Relaxed structures: InSe

In InSe, one In atom in 16 was replaced by Nb or Ru. All runs used one cell of 32 atoms, in which the atoms and the lattice relaxed.

Nb substituting for In in InSe (Fm-3m), 1 in 16, relaxed in r2SCAN (our DFT code):
{"group": "Im-3m", "cell": {"a": 11.738}, "sites": [["In", "6b", 0, 0, 0.5], ["In", "24h", 0, 0.25, 0.25], ["Nb", "2a", 0, 0, 0], ["Se", "8c", 0.25, 0.25, 0.25], ["Se", "12d", 0, 0.25, 0.5], ["Se", "12e", 0, 0, 0.2244]]}

Nb substituting for In in InSe (Fm-3m), 1 in 16, relaxed in PBEsol (our DFT code):
{"group": "Im-3m", "cell": {"a": 11.623}, "sites": [["In", "6b", 0, 0, 0.5], ["In", "24h", 0, 0.2499, 0.2499], ["Nb", "2a", 0, 0, 0], ["Se", "8c", 0.25, 0.25, 0.25], ["Se", "12d", 0, 0.25, 0.5], ["Se", "12e", 0, 0, 0.2244]]}

Nb substituting for In in InSe (Fm-3m), 1 in 16, relaxed in BEEF-vdW (VASP):
{"group": "Im-3m", "cell": {"a": 12.014}, "sites": [["In", "6b", 0, 0, 0.5], ["In", "24h", 0, 0.2499, 0.2499], ["Nb", "2a", 0, 0, 0], ["Se", "8c", 0.25, 0.25, 0.25], ["Se", "12d", 0, 0.25, 0.5], ["Se", "12e", 0, 0, 0.2205]]}

Nb substituting for In in InSe (Fm-3m), 1 in 16, relaxed in r2SCAN+SOC (our DFT code):
{"group": "Im-3m", "cell": {"a": 11.737}, "sites": [["In", "6b", 0, 0, 0.5], ["In", "24h", 0, 0.2499, 0.2499], ["Nb", "2a", 0, 0, 0], ["Se", "8c", 0.25, 0.25, 0.25], ["Se", "12d", 0, 0.25, 0.5], ["Se", "12e", 0, 0, 0.2245]]}

Nb substituting for In in InSe (Fm-3m), 1 in 16, relaxed in HSE06 (our DFT code):
{"group": "Im-3m", "cell": {"a": 11.733}, "sites": [["In", "6b", 0, 0, 0.5], ["In", "24h", 0, 0.2497, 0.2497], ["Nb", "2a", 0, 0, 0], ["Se", "8c", 0.25, 0.25, 0.25], ["Se", "12d", 0, 0.25, 0.5], ["Se", "12e", 0, 0, 0.2224]]}

Ru substituting for In in InSe (Fm-3m), 1 in 16, relaxed in r2SCAN (our DFT code):
{"group": "Im-3m", "cell": {"a": 11.653}, "sites": [["In", "6b", 0, 0, 0.5], ["In", "24h", 0, 0.2476, 0.2476], ["Ru", "2a", 0, 0, 0], ["Se", "8c", 0.25, 0.25, 0.25], ["Se", "12d", 0, 0.25, 0.5], ["Se", "12e", 0, 0, 0.22]]}

Ru substituting for In in InSe (Fm-3m), 1 in 16, relaxed in PBEsol (our DFT code):
{"group": "Im-3m", "cell": {"a": 11.55}, "sites": [["In", "6b", 0, 0, 0.5], ["In", "24h", 0, 0.2479, 0.2479], ["Ru", "2a", 0, 0, 0], ["Se", "8c", 0.25, 0.25, 0.25], ["Se", "12d", 0, 0.25, 0.5], ["Se", "12e", 0, 0, 0.2184]]}

Ru substituting for In in InSe (Fm-3m), 1 in 16, relaxed in BEEF-vdW (VASP):
{"group": "Im-3m", "cell": {"a": 11.925}, "sites": [["In", "6b", 0, 0, 0.5], ["In", "24h", 0, 0.2474, 0.2474], ["Ru", "2a", 0, 0, 0], ["Se", "8c", 0.25, 0.25, 0.25], ["Se", "12d", 0, 0.25, 0.5], ["Se", "12e", 0, 0, 0.2163]]}

Ru substituting for In in InSe (Fm-3m), 1 in 16, relaxed in r2SCAN+SOC (our DFT code):
{"group": "Im-3m", "cell": {"a": 11.652}, "sites": [["In", "6b", 0, 0, 0.5], ["In", "24h", 0, 0.2476, 0.2476], ["Ru", "2a", 0, 0, 0], ["Se", "8c", 0.25, 0.25, 0.25], ["Se", "12d", 0, 0.25, 0.5], ["Se", "12e", 0, 0, 0.22]]}

Ru substituting for In in InSe (Fm-3m), 1 in 16, relaxed in HSE06 (our DFT code):
{"group": "Im-3m", "cell": {"a": 11.64}, "sites": [["In", "6b", 0, 0, 0.5], ["In", "24h", 0, 0.2473, 0.2473], ["Ru", "2a", 0, 0, 0], ["Se", "8c", 0.25, 0.25, 0.25], ["Se", "12d", 0, 0.25, 0.5], ["Se", "12e", 0, 0, 0.2187]]}
